Relaxed structures from a DFT study of these cases:
- bis(cyclopentadienyl)ruthenium adsorbed on a full inhibitor layer of ethanol (bound by EtOH → C2H5O* + ½ H2; 4.7 per nm²) on bare Cu(111)
- the reaction RuCp2 → C10H9Ru* + H* (by C-H scission; RuCp2 = bis(cyclopentadienyl)ruthenium) at a full inhibitor layer of ethanol (bound by EtOH → C2H5O* + ½ H2; 4.7 per nm²) on bare Cu(111)
- the reaction [C2H5O]* + RuCp2 → C5H5* + [C2H5O]Ru(C5H5) (RuCp2 = bis(cyclopentadienyl)ruthenium) at a full inhibitor layer of ethanol (bound by EtOH → C2H5O* + ½ H2; 4.7 per nm²) on bare Cu(111)
- bis(cyclopentadienyl)ruthenium adsorbed on a full inhibitor layer of ethanol (bound by EtOH → C2H5O* + ½ H2; 4.7 per nm²), less one molecule per cell, on bare Cu(111)
- the reaction RuCp2 → C10H9Ru* + H* (by C-H scission; RuCp2 = bis(cyclopentadienyl)ruthenium) at a full inhibitor layer of ethanol (bound by EtOH → C2H5O* + ½ H2; 4.7 per nm²), less one molecule per cell, on bare Cu(111)
- the reaction [C2H5O]* + RuCp2 → C5H5* + [C2H5O]Ru(C5H5) (RuCp2 = bis(cyclopentadienyl)ruthenium) at a full inhibitor layer of ethanol (bound by EtOH → C2H5O* + ½ H2; 4.7 per nm²), less one molecule per cell, on bare Cu(111)

They can include metastable forms and reference structures, such as a clean host or a free molecule. Learned potentials proposed many of the starting structures, and made any amorphous part.

A slab (C12Cu108H30O6), relaxed in r2SCAN+rVV10 with the first 54 atoms held:
156
Lattice="13.0813 0 0 -6.5407 11.3288 0 0 0 25" pbc="T T F"
Cu 2.907 0 6
Cu 7.267 0 6
Cu 11.628 0 6
Cu 0.727 1.259 6
Cu 5.087 1.259 6
Cu 9.448 1.259 6
Cu -1.454 2.518 6
Cu 2.907 2.518 6
Cu 7.267 2.518 6
Cu 0.727 3.776 6
Cu 5.087 3.776 6
Cu 9.448 3.776 6
Cu -1.454 5.035 6
Cu 2.907 5.035 6
Cu 7.267 5.035 6
Cu -3.634 6.294 6
Cu 0.727 6.294 6
Cu 5.087 6.294 6
Cu -1.454 7.553 6
Cu 2.907 7.553 6
Cu 7.267 7.553 6
Cu -3.634 8.811 6
Cu 0.727 8.811 6
Cu 5.087 8.811 6
Cu -5.814 10.07 6
Cu -1.453 10.07 6
Cu 2.907 10.07 6
Cu 1.454 0 8.056
Cu 5.814 0 8.056
Cu 10.174 0 8.056
Cu -0.727 1.259 8.056
Cu 3.634 1.259 8.056
Cu 7.994 1.259 8.056
Cu 1.454 2.518 8.056
Cu 5.814 2.518 8.056
Cu 10.174 2.518 8.056
Cu -0.727 3.776 8.056
Cu 3.634 3.776 8.056
Cu 7.994 3.776 8.056
Cu -2.907 5.035 8.056
Cu 1.454 5.035 8.056
Cu 5.814 5.035 8.056
Cu -0.727 6.294 8.056
Cu 3.634 6.294 8.056
Cu 7.994 6.294 8.056
Cu -2.907 7.553 8.056
Cu 1.454 7.553 8.056
Cu 5.814 7.553 8.056
Cu -5.087 8.811 8.056
Cu -0.727 8.811 8.056
Cu 3.634 8.811 8.056
Cu -2.907 10.07 8.056
Cu 1.454 10.07 8.056
Cu 5.814 10.07 8.056
Cu 8.722 0 10.104
Cu 6.518 1.239 10.104
Cu 10.893 1.245 10.128
Cu 2.179 1.253 10.086
Cu -0.023 2.532 10.131
Cu 4.345 2.49 10.102
Cu 8.726 2.499 10.088
Cu 2.183 3.755 10.129
Cu 6.548 3.774 10.088
Cu 10.884 3.758 10.086
Cu 0.012 5.027 10.096
Cu 4.346 5.035 10.12
Cu -2.197 6.297 10.088
Cu 2.168 6.269 10.092
Cu 6.537 6.281 10.091
Cu -0.013 7.524 10.143
Cu 4.367 7.543 10.126
Cu 8.707 7.546 10.105
Cu -2.194 8.793 10.087
Cu 2.17 8.792 10.067
Cu 6.529 8.798 10.114
Cu -0.003 10.051 10.064
Cu 4.356 10.056 10.095
Cu -2.186 11.319 10.09
Cu 6.524 11.313 10.078
Cu 8.716 5.021 10.154
Cu -4.369 10.066 10.151
Cu -1.455 5.022 12.038
Cu 11.593 0.012 12.122
Cu 0.714 1.261 12.061
Cu 7.241 2.483 12.084
Cu 5.09 3.742 12.078
Cu 2.88 7.559 12.096
Cu 7.273 7.579 12.111
Cu 0.729 8.814 12.133
Cu 2.85 10.035 12.103
Cu -1.412 10.053 12.065
Cu -3.65 11.298 12.141
Cu 0.718 11.285 12.123
Cu 5.154 1.226 12.187
Cu 9.375 1.165 12.178
Cu -1.413 2.51 12.187
Cu 2.896 2.519 12.173
Cu 0.694 3.723 12.188
Cu 9.415 3.779 12.165
Cu 2.966 5.024 12.168
Cu 7.25 4.952 12.187
Cu 9.436 6.221 12.151
Cu 0.702 6.346 12.184
Cu 5.046 6.277 12.178
Cu -1.407 7.559 12.175
Cu 4.998 8.761 12.176
Cu -3.645 8.857 12.158
Cu -5.778 10.08 12.161
O 10.133 2.453 13.511
O 1.464 5.039 13.508
O 6.593 6.337 13.522
O -2.951 7.537 13.492
O 5.79 10.068 13.495
O 3.679 1.153 13.557
H -0.561 1.071 14.809
H 0.994 0.233 14.854
H 5.93 0.567 14.914
C 3.786 0.712 14.909
H 7.89 2.034 14.915
C 10 2.442 14.927
C 1.538 5.055 14.927
H 4.527 5.402 14.946
C 6.481 6.288 14.937
C -2.898 7.566 14.911
C 5.838 10.25 14.904
H -2.915 10.954 14.938
H 3.015 3.496 15.011
H 8.292 3.754 14.958
H 5.854 4.234 14.97
H -1.56 5.895 15.034
H 9.812 5.463 15.145
H 1.345 2.929 15.152
H 2.207 5.872 15.229
H -2.162 8.32 15.217
C -0.024 0.228 15.253
H 10.281 1.449 15.298
C 8.581 2.769 15.337
H 10.706 3.17 15.348
H 0.543 5.276 15.33
H 6.128 7.263 15.294
H -3.88 7.88 15.291
H 6.39 9.412 15.345
H 4.812 10.222 15.294
C 2.036 3.725 15.443
C 5.52 5.2 15.359
H 7.476 6.112 15.365
C -2.525 6.203 15.448
C 5.138 1.052 15.493
H 2.986 1.18 15.494
H 5.307 2.131 15.468
H 0.022 0.373 16.336
H 8.475 2.765 16.425
H 5.443 5.135 16.447
H 5.207 0.713 16.53
H 2.127 3.733 16.533
H -2.455 6.21 16.538

A slab (C22Cu108H40O6Ru), relaxed in r2SCAN+rVV10 with the first 54 atoms held:
177
Lattice="13.0813 0 0 -6.5407 11.3288 0 0 0 27.5" pbc="T T F"
Cu 2.907 0 6
Cu 7.267 0 6
Cu 11.628 0 6
Cu 0.727 1.259 6
Cu 5.087 1.259 6
Cu 9.448 1.259 6
Cu -1.454 2.518 6
Cu 2.907 2.518 6
Cu 7.267 2.518 6
Cu 0.727 3.776 6
Cu 5.087 3.776 6
Cu 9.448 3.776 6
Cu -1.454 5.035 6
Cu 2.907 5.035 6
Cu 7.267 5.035 6
Cu -3.634 6.294 6
Cu 0.727 6.294 6
Cu 5.087 6.294 6
Cu -1.454 7.553 6
Cu 2.907 7.553 6
Cu 7.267 7.553 6
Cu -3.634 8.811 6
Cu 0.727 8.811 6
Cu 5.087 8.811 6
Cu -5.814 10.07 6
Cu -1.453 10.07 6
Cu 2.907 10.07 6
Cu 1.454 0 8.055
Cu 5.814 0 8.055
Cu 10.174 0 8.055
Cu -0.727 1.259 8.055
Cu 3.634 1.259 8.055
Cu 7.994 1.259 8.055
Cu 1.454 2.518 8.055
Cu 5.814 2.518 8.055
Cu 10.174 2.518 8.055
Cu -0.727 3.776 8.055
Cu 3.634 3.776 8.055
Cu 7.994 3.776 8.055
Cu -2.907 5.035 8.055
Cu 1.454 5.035 8.055
Cu 5.814 5.035 8.055
Cu -0.727 6.294 8.055
Cu 3.634 6.294 8.055
Cu 7.994 6.294 8.055
Cu -2.907 7.553 8.055
Cu 1.454 7.553 8.055
Cu 5.814 7.553 8.055
Cu -5.087 8.811 8.055
Cu -0.727 8.811 8.055
Cu 3.634 8.811 8.055
Cu -2.907 10.07 8.055
Cu 1.454 10.07 8.055
Cu 5.814 10.07 8.055
Cu 10.892 1.236 10.12
Cu 2.19 1.252 10.084
Cu 6.516 1.257 10.086
Cu -0.018 2.523 10.11
Cu 4.343 2.499 10.095
Cu 8.727 2.499 10.091
Cu 2.196 3.779 10.147
Cu 6.542 3.783 10.095
Cu 10.884 3.751 10.078
Cu 0.011 5.018 10.073
Cu 4.34 5.035 10.11
Cu 8.701 5.003 10.117
Cu -2.183 6.298 10.069
Cu 2.179 6.295 10.138
Cu 6.516 6.28 10.109
Cu -0.007 7.535 10.133
Cu 8.704 7.558 10.086
Cu -2.182 8.807 10.086
Cu 2.182 8.773 10.113
Cu 6.524 8.787 10.094
Cu -0.01 10.043 10.11
Cu 4.349 10.05 10.11
Cu -4.365 10.071 10.13
Cu -2.175 11.308 10.114
Cu 2.184 11.318 10.105
Cu 6.525 11.309 10.066
Cu 4.336 7.547 10.163
Cu 0.727 1.249 12.046
Cu -1.485 5.025 12.037
Cu 7.242 0.01 12.083
Cu 11.625 0.02 12.124
Cu -1.408 2.504 12.148
Cu 7.251 2.501 12.088
Cu 0.692 3.693 12.142
Cu 5.104 3.743 12.073
Cu 0.656 6.315 12.122
Cu 9.449 6.257 12.058
Cu 7.299 7.568 12.112
Cu -3.657 8.789 12.126
Cu 0.735 8.805 12.145
Cu 5.076 8.778 12.144
Cu -5.768 10.07 12.114
Cu 2.864 10.069 12.115
Cu -3.658 11.293 12.139
Cu 5.149 1.244 12.166
Cu 9.384 1.199 12.169
Cu 2.906 2.538 12.173
Cu 9.424 3.803 12.17
Cu 7.266 4.962 12.201
Cu 5.069 6.271 12.2
Cu -1.482 7.497 12.155
Cu -1.416 10.061 12.167
Cu 2.966 5.041 12.254
Cu 2.894 7.595 12.505
H 3.74 6.256 13.209
O 3.669 1.171 13.539
O 10.201 2.469 13.509
O 1.271 5.014 13.476
O 5.864 10.056 13.522
O 6.667 6.375 13.552
O -2.264 8.746 13.58
C 2.154 8.808 13.949
H 3.776 10.346 14.321
H -3.692 6.645 14.517
H 0.122 7.964 14.485
C 2.761 10.019 14.505
H 1.181 0.334 14.603
C 0.842 8.764 14.596
C 3.898 0.922 14.923
H 6.025 1.241 14.859
C 10.276 2.556 14.922
C 1.113 5.023 14.885
C 6.373 6.519 14.932
C -2.65 8.491 14.921
C 6.255 10.12 14.889
H -0.43 0.937 15.01
H 4.972 4.903 15.028
H -1.993 6.434 14.962
H 5.596 7.287 15.042
H 1.311 2.894 15.096
H 8.892 4.183 15.093
H 0.038 5.037 15.119
H -3.562 9.065 15.147
H 6.996 9.331 15.077
H -2.557 11.167 15.068
C 0.296 0.147 15.219
H 8.142 2.584 15.177
H 5.082 2.688 15.238
H 11.151 3.164 15.192
H 2.832 3.783 15.245
C -2.895 7.018 15.173
H 10.437 1.549 15.331
H 6.646 4.428 15.331
H 1.553 5.95 15.266
C 5.152 1.613 15.406
C 0.662 9.903 15.445
C 1.85 10.682 15.387
H 3.029 1.269 15.493
C 9.014 3.169 15.483
C 1.768 3.804 15.496
C 5.904 5.206 15.513
H 7.274 6.871 15.455
H 5.38 9.91 15.518
H -1.862 8.852 15.593
H 8.572 0.274 15.92
H -0.214 10.136 16.031
H -3.192 6.844 16.211
Ru 2.315 8.722 16.197
H 0.586 0.207 16.273
H 3.515 6.06 16.446
H 5.305 1.437 16.475
H 9.044 3.214 16.576
H 1.664 3.801 16.585
H 5.736 5.284 16.59
C 3.228 6.913 17.039
H 5.083 8.167 17.048
C 4.055 8.034 17.349
H 1.103 6.46 17.592
C 1.949 7.128 17.639
C 3.289 8.946 18.135
C 1.986 8.386 18.315
H 3.633 9.892 18.524
H 1.174 8.834 18.865

A slab (C22Cu108H40O6Ru), relaxed in r2SCAN+rVV10 with the first 54 atoms held:
177
Lattice="13.0813 0 0 -6.5407 11.3288 0 0 0 27.5" pbc="T T F"
Cu 2.907 0 6
Cu 7.267 0 6
Cu 11.628 0 6
Cu 0.727 1.259 6
Cu 5.087 1.259 6
Cu 9.448 1.259 6
Cu -1.454 2.518 6
Cu 2.907 2.518 6
Cu 7.267 2.518 6
Cu 0.727 3.776 6
Cu 5.087 3.776 6
Cu 9.448 3.776 6
Cu -1.454 5.035 6
Cu 2.907 5.035 6
Cu 7.267 5.035 6
Cu -3.634 6.294 6
Cu 0.727 6.294 6
Cu 5.087 6.294 6
Cu -1.454 7.553 6
Cu 2.907 7.553 6
Cu 7.267 7.553 6
Cu -3.634 8.811 6
Cu 0.727 8.811 6
Cu 5.087 8.811 6
Cu -5.814 10.07 6
Cu -1.453 10.07 6
Cu 2.907 10.07 6
Cu 1.454 0 8.055
Cu 5.814 0 8.055
Cu 10.174 0 8.055
Cu -0.727 1.259 8.055
Cu 3.634 1.259 8.055
Cu 7.994 1.259 8.055
Cu 1.454 2.518 8.055
Cu 5.814 2.518 8.055
Cu 10.174 2.518 8.055
Cu -0.727 3.776 8.055
Cu 3.634 3.776 8.055
Cu 7.994 3.776 8.055
Cu -2.907 5.035 8.055
Cu 1.454 5.035 8.055
Cu 5.814 5.035 8.055
Cu -0.727 6.294 8.055
Cu 3.634 6.294 8.055
Cu 7.994 6.294 8.055
Cu -2.907 7.553 8.055
Cu 1.454 7.553 8.055
Cu 5.814 7.553 8.055
Cu -5.087 8.811 8.055
Cu -0.727 8.811 8.055
Cu 3.634 8.811 8.055
Cu -2.907 10.07 8.055
Cu 1.454 10.07 8.055
Cu 5.814 10.07 8.055
Cu 2.187 1.242 10.082
Cu 6.511 1.247 10.084
Cu 10.897 1.236 10.114
Cu -0.016 2.516 10.098
Cu 4.343 2.497 10.083
Cu 8.727 2.503 10.085
Cu 2.181 3.772 10.125
Cu 6.544 3.772 10.075
Cu 10.886 3.765 10.109
Cu -0.012 5.022 10.079
Cu 4.357 5.034 10.075
Cu 8.718 5.017 10.146
Cu -2.197 6.279 10.111
Cu 2.159 6.299 10.105
Cu 6.498 6.287 10.11
Cu -0.013 7.534 10.127
Cu 8.7 7.533 10.096
Cu -2.192 8.788 10.07
Cu 2.184 8.772 10.091
Cu 6.531 8.785 10.109
Cu 0.008 10.04 10.075
Cu 4.352 10.046 10.104
Cu -2.194 11.326 10.091
Cu 2.183 11.319 10.1
Cu 6.525 11.303 10.074
Cu 4.332 7.537 10.177
Cu -4.365 10.067 10.153
Cu 0.735 1.244 12.044
Cu -1.428 10.072 12.049
Cu 7.237 0.01 12.084
Cu 11.615 0 12.134
Cu -1.386 2.474 12.13
Cu 7.243 2.495 12.079
Cu 2.886 2.566 12.145
Cu 0.746 3.737 12.139
Cu 5.087 3.752 12.052
Cu -1.497 5.009 12.118
Cu 2.922 5.047 12.122
Cu 7.228 4.968 12.127
Cu 0.721 6.281 12.126
Cu 7.266 7.548 12.125
Cu -1.421 7.586 12.139
Cu -3.642 8.822 12.121
Cu 0.723 8.826 12.138
Cu -5.773 10.062 12.14
Cu 2.853 10.051 12.094
Cu 9.388 1.19 12.151
Cu 5.139 1.252 12.167
Cu 9.399 3.774 12.193
Cu 9.424 6.23 12.169
Cu 5.041 8.761 12.153
Cu -3.637 11.281 12.19
Cu 5.019 6.262 12.272
Cu 2.846 7.578 12.509
H 3.577 6.164 13.203
O 3.637 1.317 13.521
O 10.253 2.417 13.502
O -0.047 5.001 13.529
O -2.912 7.539 13.531
O 5.829 10.004 13.525
O 6.725 6.273 13.59
C 1.943 8.764 13.912
H 0.034 7.661 14.419
H 3.47 10.352 14.413
H 6.517 3.765 14.645
C 2.521 9.884 14.644
C 0.714 8.469 14.651
H 1.872 3.667 14.814
H -5.051 10.854 14.814
C 3.799 1.551 14.914
C 10.351 2.185 14.9
H 0.401 2.704 14.861
C 0.067 4.83 14.937
H 8.173 5.583 14.876
C 7.102 5.825 14.885
C -3.162 7.96 14.866
C 6.141 9.825 14.9
H 5.826 0.83 14.984
H -4.248 8.053 15.003
H 6.592 8.831 15.024
H -2.733 8.962 15.001
H 10.638 1.138 15.067
H 8.235 1.897 15.149
H 4.069 2.605 15.062
H 0.116 0.558 15.235
H 5.226 4.827 15.213
H 11.152 2.812 15.309
C 0.88 3.599 15.268
C 6.292 4.615 15.298
H -1.932 10.931 15.324
H 2.838 1.381 15.414
H 8.791 3.551 15.433
H -0.939 4.749 15.364
H 0.539 5.723 15.364
C -5.987 10.896 15.381
C 4.87 0.651 15.484
H 5 7.14 15.541
H 5.212 9.837 15.482
C 9.04 2.499 15.58
H 2.965 5.401 15.594
H 6.966 6.641 15.607
H -2.936 5.988 15.706
C 0.558 9.375 15.743
C 1.675 10.257 15.734
H -1.492 6.998 15.845
C -2.582 7.006 15.885
Ru 2.387 8.214 16.01
H 6.511 4.329 16.331
C 3.132 6.191 16.31
C 4.226 7.109 16.29
H 0.995 3.478 16.35
H -0.259 9.386 16.448
H -5.759 10.768 16.444
H 1.86 11.056 16.436
H 4.997 0.822 16.557
H 9.094 2.302 16.654
H -2.885 7.302 16.894
C 2.29 6.529 17.412
C 4.065 8.011 17.385
H 4.729 8.82 17.647
H 1.381 6.023 17.698
C 2.862 7.66 18.072
H 2.461 8.155 18.943

A slab (C12Cu108H30O6), relaxed in r2SCAN+rVV10 with the first 54 atoms held:
156
Lattice="13.0813 0 0 -6.5407 11.3288 0 0 0 25" pbc="T T F"
Cu 2.907 0 6
Cu 7.267 0 6
Cu 11.628 0 6
Cu 0.727 1.259 6
Cu 5.087 1.259 6
Cu 9.448 1.259 6
Cu -1.454 2.518 6
Cu 2.907 2.518 6
Cu 7.267 2.518 6
Cu 0.727 3.776 6
Cu 5.087 3.776 6
Cu 9.448 3.776 6
Cu -1.454 5.035 6
Cu 2.907 5.035 6
Cu 7.267 5.035 6
Cu -3.634 6.294 6
Cu 0.727 6.294 6
Cu 5.087 6.294 6
Cu -1.454 7.553 6
Cu 2.907 7.553 6
Cu 7.267 7.553 6
Cu -3.634 8.811 6
Cu 0.727 8.811 6
Cu 5.087 8.811 6
Cu -5.814 10.07 6
Cu -1.453 10.07 6
Cu 2.907 10.07 6
Cu 1.454 0 8.056
Cu 5.814 0 8.056
Cu 10.174 0 8.056
Cu -0.727 1.259 8.056
Cu 3.634 1.259 8.056
Cu 7.994 1.259 8.056
Cu 1.454 2.518 8.056
Cu 5.814 2.518 8.056
Cu 10.174 2.518 8.056
Cu -0.727 3.776 8.056
Cu 3.634 3.776 8.056
Cu 7.994 3.776 8.056
Cu -2.907 5.035 8.056
Cu 1.454 5.035 8.056
Cu 5.814 5.035 8.056
Cu -0.727 6.294 8.056
Cu 3.634 6.294 8.056
Cu 7.994 6.294 8.056
Cu -2.907 7.553 8.056
Cu 1.454 7.553 8.056
Cu 5.814 7.553 8.056
Cu -5.087 8.811 8.056
Cu -0.727 8.811 8.056
Cu 3.634 8.811 8.056
Cu -2.907 10.07 8.056
Cu 1.454 10.07 8.056
Cu 5.814 10.07 8.056
Cu 8.725 0.003 10.106
Cu 2.191 1.244 10.09
Cu 6.521 1.24 10.099
Cu 10.894 1.248 10.122
Cu -0.021 2.52 10.11
Cu 4.348 2.494 10.088
Cu 8.731 2.504 10.086
Cu 2.172 3.749 10.114
Cu 6.546 3.772 10.088
Cu 10.893 3.778 10.116
Cu -0.01 5.029 10.1
Cu 4.358 5.038 10.085
Cu -2.19 6.286 10.126
Cu 2.148 6.282 10.087
Cu 6.529 6.285 10.099
Cu -0.018 7.528 10.143
Cu 4.362 7.542 10.126
Cu 8.701 7.542 10.101
Cu -2.189 8.787 10.086
Cu 2.174 8.797 10.069
Cu 6.531 8.798 10.122
Cu 0 10.05 10.069
Cu 4.355 10.053 10.093
Cu -2.187 11.32 10.098
Cu 6.527 11.309 10.078
Cu 8.712 5.022 10.153
Cu -4.368 10.071 10.16
Cu 11.599 0.007 12.113
Cu 0.731 1.253 12.051
Cu 7.244 2.49 12.083
Cu 5.074 3.761 12.067
Cu -1.477 5.031 12.142
Cu 2.914 5.04 12.087
Cu 2.868 7.539 12.12
Cu 7.254 7.567 12.124
Cu -3.648 8.843 12.129
Cu 0.739 8.809 12.139
Cu 2.85 10.038 12.102
Cu -1.408 10.062 12.069
Cu 0.721 11.293 12.124
Cu 5.157 1.247 12.166
Cu 9.38 1.174 12.177
Cu -1.397 2.487 12.156
Cu 2.889 2.566 12.165
Cu 0.746 3.736 12.154
Cu 9.403 3.786 12.168
Cu 7.238 4.96 12.181
Cu 9.417 6.231 12.159
Cu 0.76 6.319 12.203
Cu 5.012 6.264 12.19
Cu -1.396 7.591 12.195
Cu 4.984 8.752 12.169
Cu -5.774 10.074 12.176
Cu -3.635 11.287 12.187
O 3.659 1.283 13.515
O 10.18 2.473 13.492
O 6.547 6.307 13.54
O -2.982 7.544 13.5
O 5.766 10.048 13.487
O 0.01 4.997 13.553
H 2.36 4.469 14.744
H 5.918 4.052 14.849
H -0.285 0.949 14.872
C 3.819 1.361 14.927
C 10.092 2.455 14.912
H 1.3 3.066 14.929
H 4.539 5.161 14.917
C 6.454 6.135 14.948
C -3.294 7.746 14.873
C 5.728 10.189 14.9
H 5.852 0.651 14.953
H 8 1.957 14.969
H 8.337 3.693 14.995
C 0.275 4.959 14.95
H -4.379 7.893 14.963
H -5.452 11.173 15.03
H -1.901 10.708 15.108
H 4.082 2.393 15.189
H -2.807 8.669 15.21
H 4.685 10.333 15.209
C 0.054 0.019 15.341
H 10.435 1.477 15.272
H 10.773 3.217 15.312
C 1.474 4.093 15.264
C 5.546 4.978 15.301
H -3.258 5.643 15.318
H 0.444 5.984 15.303
H 7.46 5.965 15.35
C 4.887 0.402 15.403
H 2.856 1.136 15.401
C 8.674 2.721 15.367
H 6.069 7.064 15.389
H 6.086 9.256 15.353
H -0.612 4.571 15.465
H -1.749 6.494 15.675
C -2.835 6.574 15.707
H 1.677 4.084 16.339
H 0.027 0.142 16.427
H 5.49 4.84 16.384
H 4.986 0.439 16.491
H 8.606 2.718 16.458
H -3.145 6.691 16.749

A slab (C15Cu108H30O5), relaxed in r2SCAN+rVV10 with the first 54 atoms held:
158
Lattice="13.0813 0 0 -6.5407 11.3288 0 0 0 27.5" pbc="T T F"
Cu 2.907 0 6
Cu 7.267 0 6
Cu 11.628 0 6
Cu 0.727 1.259 6
Cu 5.087 1.259 6
Cu 9.448 1.259 6
Cu -1.454 2.518 6
Cu 2.907 2.518 6
Cu 7.267 2.518 6
Cu 0.727 3.776 6
Cu 5.087 3.776 6
Cu 9.448 3.776 6
Cu -1.454 5.035 6
Cu 2.907 5.035 6
Cu 7.267 5.035 6
Cu -3.634 6.294 6
Cu 0.727 6.294 6
Cu 5.087 6.294 6
Cu -1.454 7.553 6
Cu 2.907 7.553 6
Cu 7.267 7.553 6
Cu -3.634 8.811 6
Cu 0.727 8.811 6
Cu 5.087 8.811 6
Cu -5.814 10.07 6
Cu -1.453 10.07 6
Cu 2.907 10.07 6
Cu 1.454 0 8.055
Cu 5.814 0 8.055
Cu 10.174 0 8.055
Cu -0.727 1.259 8.055
Cu 3.634 1.259 8.055
Cu 7.994 1.259 8.055
Cu 1.454 2.518 8.055
Cu 5.814 2.518 8.055
Cu 10.174 2.518 8.055
Cu -0.727 3.776 8.055
Cu 3.634 3.776 8.055
Cu 7.994 3.776 8.055
Cu -2.907 5.035 8.055
Cu 1.454 5.035 8.055
Cu 5.814 5.035 8.055
Cu -0.727 6.294 8.055
Cu 3.634 6.294 8.055
Cu 7.994 6.294 8.055
Cu -2.907 7.553 8.055
Cu 1.454 7.553 8.055
Cu 5.814 7.553 8.055
Cu -5.087 8.811 8.055
Cu -0.727 8.811 8.055
Cu 3.634 8.811 8.055
Cu -2.907 10.07 8.055
Cu 1.454 10.07 8.055
Cu 5.814 10.07 8.055
Cu 8.702 0.007 10.121
Cu 2.18 1.244 10.088
Cu 10.889 1.224 10.119
Cu 0.004 2.524 10.089
Cu 4.354 2.489 10.083
Cu 8.707 2.48 10.12
Cu 2.171 3.762 10.138
Cu 6.552 3.761 10.112
Cu 10.886 3.754 10.064
Cu -0.006 5.022 10.091
Cu 4.325 5.021 10.089
Cu 8.706 5.015 10.106
Cu -2.201 6.294 10.134
Cu 2.164 6.271 10.086
Cu 6.538 6.277 10.082
Cu -0.007 7.532 10.121
Cu 8.708 7.521 10.093
Cu 4.362 7.555 10.093
Cu -2.177 8.796 10.082
Cu 2.15 8.801 10.098
Cu 6.534 8.787 10.126
Cu -4.379 10.076 10.131
Cu -0.005 10.065 10.128
Cu 4.362 10.061 10.098
Cu -2.182 11.308 10.131
Cu 6.527 11.305 10.082
Cu 6.532 1.242 10.15
Cu 0.698 1.261 12.06
Cu -1.441 2.518 12.093
Cu 2.882 2.534 12.118
Cu 9.471 3.738 12.089
Cu 5.068 3.787 12.066
Cu -1.491 4.993 12.097
Cu 7.214 4.983 12.144
Cu 0.702 6.291 12.119
Cu 5.053 6.275 12.082
Cu 2.903 7.545 12.091
Cu 7.235 7.557 12.134
Cu -3.657 8.792 12.064
Cu 2.888 10.045 12.075
Cu -1.503 10.074 12.132
Cu 11.629 0.028 12.155
Cu 9.511 1.247 12.205
Cu 5.116 1.268 12.162
Cu 7.252 2.539 12.195
Cu 0.664 3.708 12.194
Cu 2.965 5.039 12.194
Cu -3.602 6.252 12.2
Cu -1.494 7.476 12.166
Cu 5.019 8.726 12.173
Cu 0.791 8.777 12.175
Cu -5.781 10.053 12.177
Cu -3.687 11.273 12.195
Cu 0.731 11.312 12.206
O 3.566 1.288 13.542
O 1.417 5.028 13.511
O 7.91 6.263 13.527
O -0.758 8.816 13.508
O 5.768 9.997 13.513
C 8.126 0.013 14.396
C 9.32 0.806 14.376
C 7.016 0.892 14.39
C 7.51 2.237 14.355
C 8.935 2.171 14.366
H 9.602 3.012 14.51
H 10.316 0.439 14.578
H 5.985 0.611 14.558
H 6.938 3.122 14.596
H 1.55 10.277 14.582
H 3.725 3.615 14.795
C 3.278 1.518 14.915
H 5.892 5.096 14.912
C 1.257 5.197 14.914
C 7.726 6.239 14.935
H 5.658 6.84 14.859
H 1.987 7.222 14.912
H -2.629 7.459 14.894
C -0.929 8.774 14.919
H -3.045 9.179 14.852
C 5.828 9.917 14.929
H 2.192 1.625 15.029
H 0.207 5.448 15.115
H -5.416 10.995 15.104
H -0.311 0.692 15.19
H 6.279 8.958 15.209
H 3.224 6.01 15.256
C 6.27 6.046 15.3
H -0.247 8.018 15.33
C -2.359 8.443 15.287
H -0.64 9.744 15.343
H 4.804 9.924 15.329
H 5.055 2.635 15.434
C 3.972 2.76 15.432
H 1.468 4.241 15.409
H 8.339 5.429 15.354
C 2.179 6.279 15.434
H 8.1 7.183 15.351
H 3.585 0.634 15.494
C 6.646 11.056 15.492
H 6.134 6.062 16.385
H -2.492 8.438 16.372
H 3.653 2.983 16.454
H 2.034 6.433 16.507
H 6.683 11.013 16.584

A molecule (C7H10ORu), relaxed in r2SCAN+rVV10:
19
C7H10ORu
C 1.704 -2.136 -0.17
C 2.025 -1.204 -1.319
O 1.241 -0.036 -1.264
H 1.897 -1.639 0.782
H 2.312 -3.041 -0.224
H 0.65 -2.418 -0.201
H 3.082 -0.911 -1.295
H 1.843 -1.698 -2.281
Ru -0.151 0.845 -0.425
C -0.682 1.713 1.434
C -1.065 0.33 1.377
C -2.004 0.187 0.299
C -2.199 1.479 -0.288
C -1.393 2.414 0.416
H 0.032 2.145 2.118
H -0.715 -0.457 2.027
H -2.479 -0.73 -0.016
H -2.817 1.697 -1.145
H -1.284 3.46 0.176
